Relaxed structures from a DFT study of a Si dangling bond (backed by three O) near the interface of SiO2 on Si0.75Ge0.25(001) strained to Si

They can include metastable forms and reference structures, such as a clean host or a free molecule. Learned potentials proposed many of the starting structures, and made any amorphous part.

A periodic cell (Ge40H11O138Si226, net moment 1 μB), relaxed in HSE06:
415
Lattice="10.8886 10.8886 0 -10.8886 10.8886 0 0.5327 0.1803 30.2467" pbc="T T T"
O -8.063 8.193 0.175
O 2.826 8.194 0.175
O -2.555 2.709 0.274
O -2.556 13.597 0.274
Si 1.669 7.098 0.611
Si -6.943 9.314 0.646
Si 3.946 9.315 0.646
Si -6.471 15.014 0.639
Si 4.419 15.013 0.64
Si 1.67 17.986 0.611
Si -9.597 12.157 0.718
Si 1.292 12.158 0.718
Si -3.423 7.374 0.786
Si -1.733 9.109 0.763
Si -3.632 12.452 0.775
Si 7.258 12.451 0.774
Si -3.422 18.263 0.784
Si -1.731 19.997 0.758
Si -1.439 3.777 0.854
Si -1.439 14.666 0.853
Si 2.832 5.421 1.86
Si 2.833 16.309 1.86
Si -2.561 5.518 1.99
Si -5.297 8.201 1.957
Si 0.102 8.201 1.978
Si 5.592 8.201 1.956
Si -8.06 10.917 1.984
Si 2.828 10.917 1.985
Si -2.561 16.407 1.989
Si 0.103 19.089 1.977
Si -2.588 10.85 2.108
Si 8.303 10.849 2.105
Si -5.205 13.653 2.056
Si 5.685 13.652 2.057
Si 0.065 2.607 2.182
Si 0.065 13.495 2.182
Si 1.518 4.068 3.318
Si -6.677 6.78 3.269
Si 4.213 6.78 3.268
Si -6.673 12.292 3.325
Si 4.216 12.292 3.326
Si 1.518 14.956 3.318
Si -3.889 4.143 3.403
Si -1.181 6.806 3.383
Si -9.411 9.546 3.352
Si -4.026 9.549 3.414
Si 1.477 9.546 3.352
Si 6.864 9.55 3.412
Si -3.889 15.033 3.402
Si -1.181 17.694 3.383
Si -1.265 12.172 3.522
Si 9.624 12.172 3.52
Si -8.012 8.169 4.665
Si -2.585 8.185 4.716
Si 2.877 8.169 4.665
Si -8.007 13.646 4.718
Si 2.882 13.646 4.718
Ge -5.347 16.337 4.746
Ge 5.541 16.337 4.747
Si -2.584 19.074 4.716
Si -2.573 2.754 4.783
Ge 0.153 5.408 4.757
Ge 0.131 10.821 4.84
Ge -5.374 10.914 4.786
Ge 5.516 10.913 4.785
Si -2.574 13.643 4.784
Ge 0.153 16.297 4.757
Ge 0.131 21.71 4.84
Ge -3.94 6.837 6.149
Ge 1.541 6.827 6.134
Si -6.726 9.504 6.136
Si 4.164 9.504 6.136
Ge -3.94 17.726 6.149
Ge 1.541 17.716 6.134
Si -1.217 4.059 6.172
Si -1.271 9.478 6.189
Ge -9.366 12.281 6.154
Ge -3.955 12.296 6.178
Ge 1.523 12.281 6.154
Ge 6.934 12.295 6.178
Si -1.217 14.949 6.173
Si -6.69 14.968 6.154
Si 4.198 14.968 6.154
Si -1.271 20.367 6.189
Si -2.575 5.425 7.518
Si 2.878 5.442 7.544
Si -5.343 8.198 7.527
Si 0.118 8.153 7.529
Si 5.546 8.197 7.527
Si -8.036 10.869 7.532
Si -2.589 10.882 7.546
Si 2.854 10.869 7.531
Si 8.299 10.882 7.546
Si -5.337 13.648 7.548
Si 5.552 13.648 7.548
Si -2.575 16.314 7.518
Si 2.878 16.33 7.544
Si 0.118 19.041 7.529
Si 0.128 2.727 7.557
Si 0.128 13.616 7.557
Si 1.52 4.066 8.89
Si -1.235 6.792 8.875
Si 4.206 6.834 8.905
Si -3.966 9.532 8.891
Si 1.485 9.509 8.879
Si 6.922 9.532 8.891
Si -6.701 12.272 8.864
Si -1.251 12.261 8.911
Si 4.188 12.272 8.864
Si 9.638 12.261 8.911
Si -3.931 14.969 8.892
Si 1.52 14.955 8.89
Si 6.958 14.968 8.892
Si -1.236 17.681 8.875
Si 4.206 17.723 8.905
Si 1.485 20.398 8.88
Si -2.591 8.158 10.217
Si -2.592 19.047 10.218
Ge 0.122 5.407 10.265
Si 2.849 8.197 10.275
Ge -5.358 10.914 10.264
Ge 0.112 10.86 10.282
Ge 5.531 10.914 10.264
Si -8.004 13.623 10.268
Si -2.59 13.632 10.292
Si 2.884 13.623 10.268
Si 8.299 13.632 10.292
Ge -5.308 16.329 10.279
Ge 0.121 16.296 10.265
Ge 5.581 16.329 10.279
Si 2.849 19.086 10.276
Ge 0.112 21.748 10.282
Si -1.287 9.474 11.632
Si 9.601 9.474 11.632
Si -1.231 4.066 11.691
Ge -3.912 6.829 11.692
Ge 1.514 6.791 11.678
Si -6.724 9.571 11.67
Si 4.164 9.571 11.669
Ge -9.354 12.254 11.671
Ge -3.998 12.305 11.706
Ge 1.534 12.254 11.671
Ge 6.891 12.305 11.706
Si -6.665 14.957 11.678
Si -1.232 14.955 11.691
Si 4.224 14.957 11.678
Ge -3.912 17.718 11.693
Ge 1.514 17.68 11.678
Si 0.148 2.717 13.033
Si 0.046 8.113 13.006
Si -5.34 8.237 12.986
Si 5.548 8.237 12.986
Si -2.657 10.817 12.979
Si 8.231 10.817 12.979
Si 0.148 13.606 13.033
Si 0.046 19.001 13.006
Si -2.553 5.427 13.087
Si 2.918 5.423 13.062
Si -8.029 10.901 13.127
Si 2.86 10.901 13.127
Si -2.553 16.315 13.087
Si 2.918 16.312 13.062
Si -5.36 13.676 13.159
Si 5.529 13.676 13.159
Si -1.276 12.176 14.236
Si 9.613 12.176 14.236
Si 1.424 9.436 14.313
Si 1.424 20.325 14.312
Si 1.555 4.047 14.392
Si 4.263 6.887 14.36
Si -4.012 9.525 14.412
Si 6.876 9.525 14.412
Si 1.555 14.935 14.392
Si 4.263 17.775 14.36
Si -1.249 6.804 14.484
Si -3.913 15.022 14.491
Si 6.976 15.022 14.49
Si -1.249 17.692 14.484
Si -6.715 12.309 14.551
Si 4.174 12.309 14.551
Si 0.009 10.758 15.581
Si 10.898 10.758 15.581
Si 2.808 8.158 15.697
Si -2.513 13.534 15.679
Si 8.376 13.534 15.678
Si 2.808 19.047 15.696
Ge 0.205 5.411 15.787
Ge -5.118 5.748 15.832
Ge 5.77 5.748 15.833
Si -2.632 8.215 15.795
Si 8.256 8.215 15.794
Ge 0.204 16.299 15.787
Si 3.011 2.969 15.939
Ge -5.31 10.916 15.888
Ge 5.578 10.916 15.888
Si 3.011 13.858 15.939
O 1.061 0.891 16.309
O 1.062 11.779 16.309
Si -0.818 3.625 16.952
Si -0.817 14.513 16.953
Si 4.201 4.605 17.068
Si 1.809 6.572 17.104
Si -6.927 9.614 17.086
Si 3.962 9.615 17.087
Si -1.482 9.757 17.073
Si 9.406 9.756 17.072
Si -3.592 12.055 17.129
Si 7.297 12.055 17.13
Si 4.202 15.493 17.067
Si 1.809 17.46 17.104
Si 0.799 2.019 17.441
O 2.306 2.631 17.438
Si 0.8 12.908 17.441
O 2.307 13.52 17.438
Ge -3.957 7.182 17.502
Ge 6.931 7.183 17.502
O 3.02 5.605 17.632
O -2.523 10.91 17.625
O 8.366 10.91 17.625
O 3.02 16.493 17.631
H -7.86 10.544 17.777
H 3.028 10.544 17.777
H -1.265 4.011 18.301
O -5.872 14.873 18.33
H -1.265 14.898 18.302
O 5.018 14.874 18.33
O 1.09 7.215 18.412
O -0.902 8.965 18.386
O -4.086 12.916 18.422
O 6.804 12.917 18.423
O 1.09 18.102 18.412
O -0.903 19.852 18.385
Si -5.555 8.573 18.616
Si 5.335 8.575 18.617
O 0.297 1.252 18.772
O 0.3 12.14 18.773
O -3.348 4.483 19.149
Si -4.575 14.303 19.093
Si 6.315 14.304 19.094
O -3.349 15.371 19.147
Si -0.263 18.57 19.149
O -1.303 6.431 19.193
Si -0.261 7.684 19.15
O -1.304 17.318 19.19
Si -2.88 6.032 19.384
Si -2.881 16.919 19.383
O -4.962 9.865 19.457
O 5.925 9.868 19.458
O -6.136 7.55 19.766
O 4.757 7.55 19.768
Si 0.024 1.267 20.358
Si 0.027 12.157 20.36
O 0.16 8.17 20.632
O -5.057 14.004 20.588
O 5.832 14.004 20.588
O 0.156 19.055 20.631
O -1.559 12.097 20.734
O 9.327 12.097 20.733
O 0.664 2.63 20.905
O 0.664 13.522 20.904
O -3.138 6.329 20.971
Si -5.251 10.423 20.954
Si 5.634 10.426 20.954
O -10.195 10.803 20.96
O 0.698 10.807 20.964
O -6.245 11.689 21.014
O 4.64 11.692 21.014
O -3.139 17.216 20.97
O -7.638 13.869 21.243
O 3.251 13.876 21.241
Si -6.32 7.687 21.374
Si 4.571 7.689 21.375
Si -6.18 13.244 21.457
Si 4.707 13.247 21.456
O 1.596 4.985 21.639
Si 0.045 9.463 21.593
O -3.849 10.908 21.564
O 7.035 10.912 21.566
O 1.592 15.876 21.647
Si 0.039 20.349 21.59
O 3.05 7.281 21.728
O 3.048 18.17 21.73
Si 1.78 3.366 21.798
O -5.954 9.215 21.782
O 4.932 9.218 21.782
O -1.535 9.73 21.841
O 9.348 9.729 21.837
Si -2.296 11.156 21.84
Si 8.59 11.156 21.839
Si 1.78 14.257 21.799
O -5.353 6.699 22.198
O 5.538 6.704 22.202
Si -3.863 6.125 22.41
Si -3.861 17.015 22.411
Si 2.332 6.094 22.555
Si 2.332 16.985 22.561
O -3.908 4.569 22.871
O -3.909 15.459 22.873
O 0.779 9.183 22.993
O -5.677 13.43 22.984
O 5.209 13.433 22.983
O 0.773 20.071 22.99
O 1.52 2.843 23.298
O -2.156 11.844 23.285
O 8.735 11.843 23.284
O 1.522 13.727 23.298
O 3.469 5.271 23.357
O 3.47 16.162 23.36
O 1.333 6.719 23.65
O -3.164 6.97 23.601
O -3.156 17.859 23.599
O 1.339 17.614 23.66
Si -4.69 14.398 23.826
Si 6.199 14.399 23.825
H 1.96 3.256 24.045
H 1.965 14.138 24.045
Si 0.664 8.09 24.17
Si 0.666 18.985 24.176
O -0.867 7.78 24.493
O -0.862 18.669 24.505
Si -2.802 12.106 24.731
Si 8.088 12.106 24.73
O -3.685 13.458 24.665
O 7.204 13.457 24.663
Si 3.917 5.128 24.89
Si -2.297 7.24 24.939
O -5.563 15.243 24.895
O 5.329 15.245 24.895
Si 3.918 16.016 24.892
Si -2.296 18.129 24.941
O -3.706 10.819 25.165
O 7.184 10.82 25.165
O 1.372 8.642 25.496
O 1.377 19.556 25.488
O 2.737 4.228 25.55
O 4.06 6.578 25.567
O 2.74 15.112 25.551
O 4.058 17.465 25.573
O -1.571 12.349 25.748
O 9.318 12.351 25.747
O -2.142 5.842 25.756
O -2.145 16.731 25.757
O -2.937 8.384 25.899
O 7.949 8.384 25.898
O -5.45 8.837 25.966
O 5.437 8.839 25.965
H -8.046 10.629 26.114
Si -4.009 9.571 26.161
Si 6.879 9.572 26.16
O 0.761 2.699 26.399
O 0.761 13.586 26.398
Si -6.347 7.67 26.663
Si 4.545 7.668 26.659
Si -8.741 9.461 26.663
Si 2.145 9.457 26.664
Si -0.734 2.249 26.872
Si 2.033 3.582 26.852
Si -0.733 13.138 26.871
Si 2.034 14.468 26.852
O -1.525 3.629 27.216
Si -1.909 5.208 27.227
O -1.524 14.517 27.214
Si -1.908 16.096 27.227
O -7.648 8.41 27.28
O 3.242 8.402 27.288
O -7.764 13.532 27.575
O 3.124 13.529 27.577
O -3.973 10.199 27.66
O 6.916 10.199 27.66
O -5.58 15.05 27.662
O 5.305 15.051 27.663
O 1.621 4.789 27.83
O -5.496 6.843 27.776
O 5.399 6.842 27.77
O 1.07 9.957 27.777
O 1.622 15.676 27.829
O 1.084 20.856 27.775
O -0.701 6.042 27.94
O -0.699 16.93 27.938
O -5.525 12.35 28
O 5.366 12.351 28
O -3.282 5.385 28.052
O -0.547 12.086 28.096
O 10.344 12.083 28.094
O -3.279 16.272 28.056
Si -6.318 13.73 28.261
Si 4.57 13.73 28.261
Si -4.858 16.347 28.336
Si 6.028 16.349 28.336
Si -4.735 11.136 28.737
Si 6.154 11.136 28.736
Si 0.581 5.543 28.802
Si 0.125 10.783 28.801
Si 11.021 10.779 28.798
Si 0.582 16.43 28.801
O -0.972 9.764 29.432
O 9.924 9.758 29.427
O 1.393 6.735 29.527
O 1.395 17.622 29.527
H -3.168 7.314 29.599
O -5.776 10.209 29.56
O 5.113 10.21 29.561
H -3.169 18.202 29.598
O -3.665 11.838 29.713
O 7.225 11.837 29.713
O -6.483 14.044 29.841
O 4.407 14.043 29.842
O 0.022 4.478 29.868
O 0.021 15.366 29.867
O -5.108 16.264 29.941
O 5.782 16.262 29.942
H 2.382 2.392 29.995
H 2.383 13.283 29.998
O -9.926 11.25 30.095
O 0.963 11.252 30.094

A periodic cell (Ge40H11O138Si226, charge -1), relaxed in HSE06:
415
Lattice="10.8886 10.8886 0 -10.8886 10.8886 0 0.5327 0.1803 30.2467" pbc="T T T"
O -8.066 8.197 0.178
O 2.837 8.187 0.193
O -2.556 2.709 0.278
O -2.558 13.604 0.282
Si 1.668 7.103 0.605
Si -6.943 9.316 0.646
Si 3.948 9.317 0.641
Si -6.474 15.018 0.633
Si 4.419 15.019 0.64
Si 1.666 17.988 0.609
Si -1.737 9.122 0.745
Si 1.269 12.132 0.695
Si -9.599 12.16 0.719
Si -1.439 3.781 0.848
Si -3.421 7.38 0.786
Si 7.255 12.448 0.764
Si -3.63 12.453 0.774
Si -3.424 18.262 0.784
Si -1.733 19.996 0.759
Si -1.432 14.665 0.851
Si 2.829 5.424 1.857
Si 2.833 16.314 1.86
Si -2.562 5.521 1.988
Si -5.297 8.203 1.957
Si 0.097 8.209 1.966
Si 5.592 8.203 1.956
Si -8.061 10.92 1.985
Si 2.821 10.916 1.974
Si -2.558 16.407 1.986
Si 0.101 19.091 1.978
Si -2.586 10.852 2.107
Si 8.3 10.85 2.104
Si -5.206 13.657 2.052
Si 5.684 13.65 2.051
Si 0.064 2.611 2.182
Si 0.076 13.493 2.173
Si 1.519 4.071 3.318
Si -6.677 6.784 3.269
Si 4.212 6.779 3.266
Si 1.475 9.546 3.345
Si -6.672 12.296 3.324
Si 4.21 12.29 3.316
Si 1.519 14.957 3.316
Si -3.889 4.142 3.397
Si -1.179 6.811 3.376
Si -9.411 9.548 3.352
Si 6.865 9.549 3.412
Si -4.025 9.555 3.412
Si -3.888 15.033 3.399
Si -1.182 17.695 3.383
Si -1.261 12.177 3.515
Si 9.622 12.173 3.518
Si -8.012 8.172 4.667
Si -2.584 8.187 4.713
Si 2.875 8.171 4.661
Si -8.007 13.647 4.717
Si 2.883 13.646 4.714
Ge -5.347 16.338 4.744
Ge 5.542 16.337 4.743
Si -2.584 19.075 4.717
Si -2.574 2.755 4.782
Ge 0.151 5.411 4.753
Ge 0.132 10.822 4.835
Ge -5.375 10.916 4.785
Ge 5.512 10.915 4.78
Si -2.57 13.645 4.78
Ge 0.154 16.297 4.755
Ge 0.13 21.712 4.839
Ge -3.939 6.838 6.146
Ge 1.541 6.828 6.131
Si -6.726 9.506 6.137
Si 4.162 9.504 6.133
Ge -3.94 17.726 6.149
Ge 1.541 17.716 6.134
Si -1.217 4.062 6.17
Si -1.27 9.48 6.186
Ge -9.366 12.282 6.153
Ge -3.953 12.297 6.175
Ge 1.523 12.281 6.151
Ge 6.932 12.295 6.174
Si -1.217 14.95 6.172
Si -6.689 14.969 6.153
Si 4.199 14.969 6.152
Si -1.27 20.368 6.189
Si -2.575 5.426 7.517
Si 2.878 5.443 7.542
Si -5.342 8.198 7.526
Si 0.119 8.154 7.527
Si 5.545 8.199 7.525
Si -8.036 10.87 7.532
Si -2.589 10.883 7.544
Si 2.854 10.87 7.529
Si 8.298 10.883 7.544
Si -5.336 13.649 7.547
Si 5.552 13.649 7.547
Si -2.574 16.315 7.518
Si 2.878 16.331 7.542
Si 0.119 19.042 7.53
Si 0.127 2.729 7.556
Si 0.129 13.616 7.555
Si 1.52 4.067 8.889
Si -1.235 6.793 8.874
Si 4.206 6.835 8.904
Si -3.966 9.533 8.889
Si 1.485 9.51 8.878
Si 6.922 9.533 8.89
Si -6.7 12.273 8.864
Si -1.25 12.262 8.909
Si 4.188 12.272 8.863
Si 9.637 12.262 8.91
Si -3.93 14.969 8.892
Si 1.52 14.955 8.889
Si 6.958 14.969 8.891
Si -1.235 17.682 8.876
Si 4.206 17.723 8.905
Si 1.485 20.398 8.881
Si -2.591 8.159 10.217
Si -2.592 19.048 10.218
Ge 0.122 5.409 10.264
Si 2.849 8.199 10.274
Ge -5.357 10.915 10.263
Ge 0.113 10.86 10.281
Ge 5.531 10.915 10.263
Si -8.004 13.625 10.267
Si -2.589 13.633 10.292
Si 2.885 13.624 10.267
Si 8.299 13.633 10.292
Ge -5.308 16.331 10.279
Ge 0.122 16.296 10.265
Ge 5.581 16.33 10.279
Si 2.85 19.086 10.276
Ge 0.112 21.749 10.282
Si -1.286 9.474 11.632
Si 9.602 9.474 11.633
Si -1.231 4.067 11.691
Ge -3.911 6.83 11.692
Ge 1.515 6.792 11.678
Si -6.723 9.571 11.67
Si 4.165 9.571 11.669
Ge -9.354 12.255 11.671
Ge -3.997 12.305 11.706
Ge 1.535 12.255 11.671
Ge 6.891 12.305 11.707
Si -6.664 14.958 11.678
Si -1.231 14.955 11.692
Si 4.224 14.957 11.678
Ge -3.912 17.718 11.693
Ge 1.514 17.68 11.68
Si 0.149 2.718 13.032
Si 0.047 8.113 13.007
Si -5.339 8.237 12.987
Si 5.549 8.238 12.987
Si -2.657 10.817 12.979
Si 8.232 10.817 12.981
Si 0.149 13.605 13.033
Si 0.046 19.001 13.008
Si -2.552 5.427 13.088
Si 2.919 5.424 13.063
Si -8.028 10.901 13.126
Si 2.86 10.901 13.127
Si -2.552 16.316 13.088
Si 2.919 16.311 13.064
Si -5.358 13.677 13.159
Si 5.529 13.676 13.16
Si -1.275 12.176 14.236
Si 9.614 12.177 14.236
Si 1.425 9.437 14.313
Si 1.425 20.325 14.313
Si 1.555 4.048 14.392
Si 4.264 6.888 14.361
Si -4.01 9.524 14.412
Si 6.878 9.524 14.413
Si 1.556 14.934 14.393
Si 4.265 17.775 14.361
Si -1.248 6.804 14.485
Si -3.913 15.023 14.493
Si 6.976 15.022 14.491
Si -1.249 17.691 14.487
Si -6.714 12.309 14.55
Si 4.174 12.309 14.553
Si 0.009 10.758 15.582
Si 10.898 10.758 15.582
Si 2.808 8.159 15.697
Si -2.511 13.535 15.679
Si 8.378 13.535 15.679
Si 2.809 19.047 15.697
Ge 0.205 5.411 15.79
Ge -5.116 5.749 15.835
Ge 5.772 5.751 15.835
Si -2.631 8.214 15.797
Si 8.254 8.212 15.799
Ge 0.204 16.296 15.789
Si 3.011 2.97 15.938
Ge -5.309 10.916 15.886
Ge 5.579 10.916 15.889
Si 3.011 13.856 15.943
O 1.06 0.889 16.313
O 1.06 11.783 16.306
Si -0.815 3.623 16.955
Si -0.816 14.51 16.958
Si 4.202 4.606 17.067
Si 1.808 6.575 17.108
Si -6.923 9.614 17.086
Si 3.963 9.615 17.087
Si -1.48 9.755 17.076
Si 9.406 9.755 17.072
Si -3.591 12.055 17.129
Si 7.297 12.056 17.13
Si 4.203 15.492 17.068
Si 1.809 17.46 17.103
Si 0.802 2.017 17.447
O 2.309 2.631 17.436
Si 0.8 12.901 17.45
O 2.306 13.517 17.441
Ge -3.951 7.178 17.506
Ge 6.93 7.183 17.511
O 3.019 5.605 17.628
O -2.523 10.91 17.621
O 8.367 10.911 17.622
O 3.021 16.493 17.629
H -7.858 10.543 17.774
H 3.027 10.547 17.769
H -1.266 4.01 18.302
O -5.869 14.872 18.325
H -1.269 14.9 18.303
O 5.022 14.875 18.329
O 1.09 7.219 18.413
O -0.902 8.962 18.386
O -4.084 12.919 18.419
O 6.806 12.92 18.42
O 1.087 18.101 18.41
O -0.902 19.85 18.383
Si -5.55 8.572 18.614
Si 5.33 8.575 18.622
O 0.306 1.251 18.779
O 0.298 12.125 18.773
O -3.346 4.483 19.15
Si -4.574 14.303 19.095
Si 6.316 14.304 19.098
O -3.349 15.372 19.146
O -1.299 6.433 19.194
Si -0.257 7.688 19.163
O -1.306 17.319 19.192
Si -0.263 18.57 19.151
Si -2.872 6.029 19.393
Si -2.881 16.918 19.397
O -4.953 9.861 19.452
O 5.926 9.868 19.455
O -6.135 7.548 19.759
O 4.746 7.55 19.763
Si 0.032 1.266 20.368
Si 0.034 12.146 20.366
O 0.164 8.175 20.637
O -5.058 14.003 20.585
O 5.83 14.001 20.588
O 0.159 19.057 20.63
O -1.551 12.095 20.743
O 9.334 12.091 20.733
O 0.669 2.629 20.913
O 0.676 13.521 20.883
O -3.13 6.324 20.977
Si -5.24 10.42 20.951
Si 5.638 10.419 20.958
O -10.187 10.8 20.967
O 0.706 10.799 20.97
O -6.236 11.684 21.001
O 4.648 11.687 21.013
O -3.13 17.207 20.984
O -7.637 13.861 21.233
O 3.256 13.868 21.255
Si -6.315 7.682 21.37
Si 4.559 7.681 21.376
Si -6.179 13.238 21.454
Si 4.712 13.239 21.466
O 1.598 4.985 21.638
Si 0.063 9.456 21.626
O -3.838 10.901 21.559
O 7.043 10.904 21.559
O 1.602 15.873 21.642
Si 0.045 20.347 21.598
O 3.042 7.275 21.722
O 3.055 18.162 21.724
Si 1.787 3.372 21.803
O -5.948 9.211 21.774
O 4.939 9.208 21.776
O 9.354 9.727 21.841
Si 8.594 11.154 21.843
Si 1.779 14.251 21.8
O -1.524 9.729 21.851
Si -2.285 11.151 21.851
O -5.349 6.692 22.186
O 5.532 6.687 22.182
Si -3.859 6.121 22.419
Si -3.871 17.005 22.422
Si 2.317 6.102 22.572
Si 2.346 16.975 22.562
O -3.905 4.563 22.87
O -3.917 15.448 22.874
O 0.801 9.179 23.01
O -5.674 13.413 22.978
O 5.225 13.424 22.986
O 0.779 20.059 22.994
O 1.538 2.841 23.302
O -2.158 11.846 23.291
O 8.739 11.845 23.283
O 1.49 13.724 23.289
O 3.462 5.271 23.357
O 3.486 16.151 23.356
O 1.313 6.722 23.648
O -3.18 6.968 23.612
O -3.185 17.853 23.616
O 1.366 17.608 23.667
Si -4.699 14.388 23.831
Si 6.208 14.393 23.832
H 1.965 3.271 24.048
H 1.96 14.072 24.051
Si 0.691 8.111 24.235
Si 0.661 18.965 24.175
O -0.875 7.792 24.448
O -0.866 18.619 24.458
Si -2.8 12.103 24.742
Si 8.09 12.098 24.734
O -3.692 13.45 24.668
O 7.218 13.458 24.667
Si 3.91 5.136 24.894
Si -2.279 7.247 24.934
O -5.58 15.223 24.892
O 5.336 15.24 24.899
Si 3.922 16.006 24.895
Si -2.302 18.123 24.947
O -3.706 10.813 25.167
O 7.191 10.814 25.158
O 2.73 4.218 25.544
O 2.743 15.106 25.549
O 1.336 19.542 25.504
O 4.073 6.567 25.574
O 1.362 8.609 25.561
O 4.064 17.46 25.568
O 9.325 12.342 25.748
O -2.129 5.845 25.751
O -1.581 12.352 25.762
O -2.155 16.728 25.769
O -2.94 8.376 25.904
O 8.001 8.409 25.899
O 5.479 8.789 25.934
O -5.451 8.837 25.969
H -8.066 10.614 26.088
Si -4.004 9.565 26.163
Si 6.876 9.559 26.151
O 0.76 2.692 26.402
O 0.742 13.613 26.397
Si 2.263 9.714 26.543
Si -6.349 7.668 26.659
Si 4.498 7.698 26.67
Si -8.755 9.452 26.658
Si 2.031 3.582 26.849
Si -0.735 2.25 26.872
Si -0.735 13.13 26.892
Si 2.025 14.469 26.851
O -1.531 3.627 27.212
Si -1.91 5.21 27.221
O -1.537 14.513 27.232
Si -1.922 16.088 27.238
O -7.657 8.405 27.269
O 3.239 8.438 27.281
O 6.91 10.203 27.649
O -7.767 13.531 27.577
O 3.111 13.551 27.599
O -3.979 10.196 27.663
O -5.584 15.052 27.666
O 5.295 15.058 27.67
O 1.616 4.781 27.832
O -5.506 6.848 27.783
O 5.39 6.849 27.77
O 1.067 9.923 27.796
O 1.618 15.697 27.815
O 1.089 20.861 27.783
O -3.288 5.388 28.042
O -0.712 6.037 27.951
O -5.528 12.351 28.002
O 5.374 12.371 28.016
O -0.714 16.931 27.95
O -0.545 12.095 28.119
O 10.34 12.085 28.1
O -3.288 16.272 28.07
Si -6.32 13.734 28.259
Si 4.558 13.735 28.268
Si -4.875 16.366 28.328
Si 6.025 16.352 28.335
Si -4.736 11.138 28.735
Si 6.152 11.138 28.725
Si 0.58 5.546 28.797
Si 0.14 10.745 28.771
Si 11.019 10.783 28.8
Si 0.578 16.433 28.795
O -1.015 9.775 29.428
O 9.926 9.757 29.43
O 1.389 6.721 29.544
O 1.387 17.627 29.529
H -3.178 7.309 29.605
O -5.779 10.212 29.563
O 5.13 10.219 29.578
H -3.168 18.201 29.599
O -3.673 11.841 29.719
O 7.238 11.831 29.703
O -6.486 14.04 29.844
O 0.023 4.474 29.866
O 4.393 14.053 29.852
O 0.032 15.369 29.871
O -5.117 16.268 29.941
O 5.786 16.266 29.945
H 2.382 2.393 29.997
H 2.365 13.238 29.959
O 0.895 11.229 30.139
O -9.932 11.253 30.102
